Relaxed surfaces of GaTe4Y5 (C2/c)

Miller indices refer to the conventional cell with roughly a = 7.5 Å, b = 21.6 Å, c = 7.5 Å, beta = 109.5°. A slab's termination, or an adsorbate's site, needn't be the most stable one. Unless it was free, the lattice is the bulk crystal's, which may come from another functional.

A (10-1) slab (6 Ga, 24 Te and 30 Y atoms), relaxed in RPBE:
60
Lattice="8.8083 0 0 0 21.8741 0 0 0 21.8226" pbc="T T F"
Te 3.337 3.251 7.599
Te 7.681 3.311 7.563
Te 3.277 7.626 7.563
Te 7.742 7.686 7.599
Te 7.714 12.045 7.681
Te 7.712 16.316 7.66
Te 3.308 16.495 7.66
Te 3.31 20.766 7.681
Ga 3.312 12.019 7.757
Ga 7.717 20.792 7.757
Y 1.295 14.06 7.949
Y 5.699 18.751 7.949
Y 5.652 0.943 7.963
Y 1.105 5.4 8.005
Y 5.509 5.537 8.005
Y 1.248 9.994 7.963
Y 5.327 14.078 7.954
Y 0.922 18.733 7.954
Y 1.005 1.011 8.101
Y 5.409 9.926 8.101
Y 3.408 11.878 10.79
Y 7.813 20.933 10.79
Ga 1.087 1.103 10.911
Te 5.491 1.182 10.911
Y 3.057 3.162 10.912
Y 7.926 3.162 10.911
Te 5.491 5.292 10.911
Te 1.087 5.645 10.911
Y 3.522 7.775 10.911
Y 7.461 7.775 10.912
Te 1.087 9.755 10.911
Ga 5.491 9.834 10.911
Te 1.087 14.158 10.911
Te 5.491 14.242 10.911
Y 3.289 16.406 10.911
Y 7.693 16.406 10.911
Te 1.087 18.569 10.911
Te 5.491 18.653 10.911
Y 7.574 11.878 11.033
Y 3.17 20.933 11.033
Y 1.169 1.011 13.721
Y 5.573 9.926 13.721
Y 1.069 5.4 13.817
Y 5.473 5.537 13.817
Y 5.33 0.943 13.859
Y 0.926 9.994 13.859
Y 0.879 14.06 13.874
Y 5.656 14.078 13.869
Y 1.252 18.733 13.869
Y 5.283 18.751 13.874
Te 3.268 12.045 14.141
Ga 7.67 12.019 14.066
Ga 3.266 20.792 14.066
Te 7.672 20.766 14.141
Te 7.645 3.251 14.224
Te 3.241 7.686 14.224
Te 3.27 16.316 14.162
Te 7.674 16.495 14.162
Te 3.301 3.311 14.26
Te 7.706 7.626 14.26

A (10-1) slab with N added as an adsorbate (6 Ga, 1 N, 24 Te and 30 Y atoms), relaxed in RPBE with the first 38 atoms held:
61
Lattice="8.8083 0 0 0 21.8741 0 0 0 21.8226" pbc="T T F"
Te 3.337 3.251 6.349
Te 7.681 3.311 6.313
Te 3.277 7.626 6.313
Te 7.742 7.686 6.349
Te 7.714 12.045 6.431
Te 7.712 16.316 6.41
Te 3.308 16.495 6.41
Te 3.31 20.766 6.431
Ga 3.312 12.019 6.507
Ga 7.717 20.792 6.507
Y 5.652 0.943 6.713
Y 1.248 9.994 6.713
Y 1.295 14.06 6.699
Y 5.327 14.078 6.704
Y 0.922 18.733 6.704
Y 5.699 18.751 6.699
Y 1.105 5.4 6.755
Y 5.509 5.537 6.755
Y 1.005 1.011 6.851
Y 5.409 9.926 6.851
Y 3.408 11.878 9.54
Y 7.813 20.933 9.54
Ga 1.087 1.103 9.661
Te 5.491 1.182 9.661
Y 3.057 3.162 9.662
Y 7.926 3.162 9.661
Te 5.491 5.292 9.661
Te 1.087 5.645 9.661
Y 3.522 7.775 9.661
Y 7.461 7.775 9.662
Te 1.087 9.755 9.661
Ga 5.491 9.834 9.661
Te 1.087 14.158 9.661
Te 5.491 14.242 9.661
Y 3.289 16.406 9.661
Y 7.693 16.406 9.661
Te 1.087 18.569 9.661
Te 5.491 18.653 9.661
Y 3.171 20.952 9.713
Y 7.578 11.874 9.786
Y 1.076 1.153 12.459
Y 5.575 9.911 12.472
Y 5.474 1.122 12.589
Y 1.105 5.446 12.57
Y 5.451 5.581 12.564
Y 0.936 9.973 12.608
Y 0.857 14.019 12.626
Y 5.685 14.033 12.624
Ga 7.675 11.978 12.824
Te 3.273 16.113 12.773
Y 1.451 18.828 12.802
Y 5.116 18.833 12.806
Ga 3.277 21.128 12.817
Te 3.272 12.016 12.868
Te 7.682 16.484 12.882
Te 7.674 20.794 12.887
Te 3.312 3.354 12.992
Te 7.665 3.363 13.026
Te 7.71 7.637 13.017
Te 3.245 7.718 12.993
N 3.281 19.343 13.698

A (10-1) slab with N added as an adsorbate (6 Ga, 1 N, 24 Te and 30 Y atoms), relaxed in RPBE with the first 38 atoms held:
61
Lattice="8.8083 0 0 0 21.8741 0 0 0 21.8226" pbc="T T F"
Te 3.337 3.251 6.349
Te 7.681 3.311 6.313
Te 3.277 7.626 6.313
Te 7.742 7.686 6.349
Te 7.714 12.045 6.431
Te 7.712 16.316 6.41
Te 3.308 16.495 6.41
Te 3.31 20.766 6.431
Ga 3.312 12.019 6.507
Ga 7.717 20.792 6.507
Y 5.652 0.943 6.713
Y 1.248 9.994 6.713
Y 1.295 14.06 6.699
Y 5.327 14.078 6.704
Y 0.922 18.733 6.704
Y 5.699 18.751 6.699
Y 1.105 5.4 6.755
Y 5.509 5.537 6.755
Y 1.005 1.011 6.851
Y 5.409 9.926 6.851
Y 3.408 11.878 9.54
Y 7.813 20.933 9.54
Ga 1.087 1.103 9.661
Te 5.491 1.182 9.661
Y 3.057 3.162 9.662
Y 7.926 3.162 9.661
Te 5.491 5.292 9.661
Te 1.087 5.645 9.661
Y 3.522 7.775 9.661
Y 7.461 7.775 9.662
Te 1.087 9.755 9.661
Ga 5.491 9.834 9.661
Te 1.087 14.158 9.661
Te 5.491 14.242 9.661
Y 3.289 16.406 9.661
Y 7.693 16.406 9.661
Te 1.087 18.569 9.661
Te 5.491 18.653 9.661
Y 7.569 11.872 9.781
Y 3.163 20.94 10.063
N 3.256 0.185 12.004
Y 1.281 0.894 12.496
Y 5.563 9.904 12.471
Y 1.038 5.433 12.577
Y 5.475 5.564 12.569
Y 0.929 9.964 12.609
Y 0.898 13.992 12.624
Y 5.617 14.001 12.619
Y 1.09 18.518 12.632
Y 5.42 18.541 12.649
Y 5.174 0.801 12.661
Ga 7.666 11.981 12.817
Te 7.629 3.26 12.947
Te 3.259 11.992 12.908
Te 3.262 16.234 12.923
Te 7.656 16.35 12.949
Te 7.654 20.719 12.85
Te 7.694 7.635 13.014
Te 3.231 7.697 12.968
Te 3.298 3.409 13.122
Ga 3.229 20.367 13.166
